Relaxed structures: Fm-3m Pt(110) on P4mm BaTiO3(110)

2 cells of Pt(110) on 1 of BaTiO3(110), with [001] along [001]; the film is strained by +2.6% and +1.0% in the plane and −1.8% along its normal. The learned potential PET-MAD placed the film on the substrate, for up to three pairs of terminations. DFT then relaxed up to 6 Å on each side of the interface, with the rest of the substrate held and the rest of the film rigid, and the same atoms of each slab alone.

The interface (Ba7O21Pt18Ti7), relaxed in r2SCAN+rVV10:
53
Lattice="4.0379 0 0 0 5.6231 0 0 0 44.8" pbc="T T F"
O 1.973 1.396 6.519
Ba 4.036 5.618 7.541
O 3.964 2.929 7.702
Ti 2.059 2.592 7.783
O 1.956 4.353 9.026
O 1.985 1.456 9.19
Ba 0.016 2.79 10.539
Ti 2.103 5.542 10.496
O 3.947 5.612 10.494
O 1.974 1.406 11.922
O 1.974 4.217 11.922
Ba 0.013 0 13.327
Ti 2.087 2.812 13.327
O 3.953 2.812 13.327
O 1.974 1.406 14.733
O 1.974 4.217 14.733
Ti 2.087 0 16.139
O 3.953 0 16.139
Ba 0.013 2.812 16.139
O 1.974 1.406 17.545
O 1.974 4.217 17.545
Ba 0.013 0 18.951
Ti 2.087 2.812 18.951
O 3.953 2.812 18.951
O 1.97 1.438 20.328
O 1.977 4.24 20.393
Ba 0.016 2.827 21.723
O 3.938 0.025 21.779
Ti 2.111 5.594 21.785
O 1.978 1.529 23.052
O 1.948 4.392 23.282
Ti 2.092 2.719 24.412
O 3.944 2.916 24.498
Ba 4.022 5.596 24.902
O 1.964 1.404 25.674
Pt 2.031 4.178 27.611
Pt 2.035 1.393 27.661
Pt 0.014 2.803 28.837
Pt 0.014 5.571 28.81
Pt 2.039 1.372 30.232
Pt 2.037 4.189 30.31
Pt 0.022 2.772 31.621
Pt 0.022 5.604 31.615
Pt 2.042 1.38 32.997
Pt 2.042 4.191 32.997
Pt 0.024 2.785 34.331
Pt 0.024 5.596 34.331
Pt 2.045 1.379 35.669
Pt 2.045 4.19 35.669
Pt 0.032 2.782 37.183
Pt 0.032 5.594 37.183
Pt 2.052 1.374 38.285
Pt 2.052 4.186 38.285

The strained slab of Fm-3m Pt(110) alone (Pt18), relaxed in r2SCAN+rVV10:
18
Lattice="4.0379 0 0 0 5.6231 0 0 0 24" pbc="T T F"
Pt 2.095 1.221 6.722
Pt 2.095 4.032 6.722
Pt 0.071 2.66 7.818
Pt 0.071 5.472 7.817
Pt 2.074 1.358 9.337
Pt 2.074 4.17 9.337
Pt 0.051 2.787 10.634
Pt 0.051 5.599 10.633
Pt 2.067 1.38 12.013
Pt 2.067 4.192 12.013
Pt 0.049 2.785 13.348
Pt 0.049 5.597 13.348
Pt 2.07 1.379 14.685
Pt 2.07 4.191 14.685
Pt 0.057 2.783 16.199
Pt 0.057 5.594 16.199
Pt 2.077 1.375 17.301
Pt 2.077 4.186 17.301
